Relaxed structures from a DFT study of the gas-phase ligand exchange Rh(acac)(cod) + SiH2Cl2 → Rh(cod)Cl + SiH2ClOC(CH3)(CHC(CH3)(O)); acac: acetylacetonate, cod: 1,5-cyclooctadiene

They can include metastable forms and fragments. Learned potentials proposed many of the starting structures.

The products' complex (13 C, 2 Cl, 21 H, 2 O, 1 Rh and 1 Si atoms, singlet), relaxed in ωB97X-D3(BJ):
40
pbc="F F F"
Rh 0.031 -0.09 -1.301
C 0.615 0.155 2.515
H 0.943 0.477 1.514
H 1.053 -0.836 2.708
H 0.949 0.874 3.273
C -0.87 0.034 2.468
O -1.299 -0.879 1.639
C -1.72 0.788 3.259
H -1.308 1.532 3.937
C -3.105 0.534 3.244
C -4.043 1.229 4.184
H -4.672 0.481 4.688
H -3.511 1.838 4.926
H -4.71 1.876 3.593
O -3.633 -0.309 2.446
C 1.089 1.331 -2.396
H 0.461 2.228 -2.403
C 1.786 1.062 -1.202
H 1.637 1.783 -0.39
C 3.054 0.221 -1.13
H 3.612 0.312 -2.075
H 3.717 0.629 -0.352
C 2.737 -1.25 -0.818
H 3.539 -1.918 -1.184
H 2.7 -1.387 0.275
C 1.393 -1.681 -1.371
H 0.92 -2.509 -0.829
C 0.93 -1.431 -2.675
H 0.127 -2.076 -3.047
C 1.751 -0.718 -3.741
H 1.525 -1.155 -4.725
H 2.823 -0.901 -3.57
C 1.446 0.789 -3.765
H 0.583 0.971 -4.423
H 2.29 1.36 -4.195
Cl -1.782 -1.706 -0.964
Si -2.855 -0.992 0.91
H -3.562 0.013 0.117
H -3.446 -2.32 1.13
Cl -1.197 1.638 -0.27
